NaAg3Li2Sb2 (P3m1)

NaAg3Li2Sb2 was modelled from Na2LiSb (P63/mmc; itself a constructed crystal) by replacing 75% of the Na by Ag in an ordered pattern.

Structure relaxed by r2SCAN in our DFT code. Relaxed separately: PBEsol (our DFT code), the machine-learned potential PET-OMat-S and r2SCAN+D3(BJ) (VASP).

Computing times, on virtual CPUs of a shared AMD EPYC server
Method | k-points | One run
r2SCAN (our DFT code) | 8×8×4 | 72 s on 1 CPU
PBEsol (our DFT code) | 8×8×4 | 41 s on 1 CPU
r2SCAN+D3(BJ) (VASP) | 8×8×4 | not given
HSE06 (VASP) | 8×8×4 | not given
PET-OMat-S | n/a | under 1 s on 1 CPU
One run is the wall time to compute the 8-atom cell from scratch, at fixed geometry with those k-points, plus any analysis of its bands, orbitals and charges, which differs between methods. HSE06 (VASP) takes its exact exchange from every second k-point along each axis.

An atom moved by 0.8 Å as the cell relaxed, so its bonds may not be those that it was built with. The density of states is a broadened average over interpolated bands, and can be 20% or more from the value at the Fermi level itself.

Trigonal, P3m1 (No. 156), with a = 4.754 Å, c = 8.626 Å
Li 1a (0, 0, 0.253), 1a (0, 0, 0.678)
Ag 1b (1/3, 2/3, 0.587), 1c (2/3, 1/3, 0.433), 1c (2/3, 1/3, 0.107)
Na 1b (1/3, 2/3, 0.922)
Sb 1b (1/3, 2/3, 0.263), 1c (2/3, 1/3, 0.757)

Property | Method and value
Formation energy (eV/atom) | r2SCAN gives −0.301, PBEsol gives −0.244, PET-OMat-S gives −0.262
Volume per atom (Å³) | r2SCAN gives 21.10, PBEsol gives 20.28, PET-OMat-S gives 21.55, r2SCAN+D3(BJ) gives 20.41
Density of states within 0.4 eV of E_F (states/eV per atom) | r2SCAN gives 0.06, PBEsol gives 0.13, r2SCAN+D3(BJ) gives 0.06

It has no band gap in r2SCAN, and the states at the Fermi level are mainly Sb p. It has none in HSE06 either. mBEEF in the program VASP has no result, as its relaxation didn't settle in 14 steps.

At 0 K, r2SCAN finds a vibration that is very soft or unstable.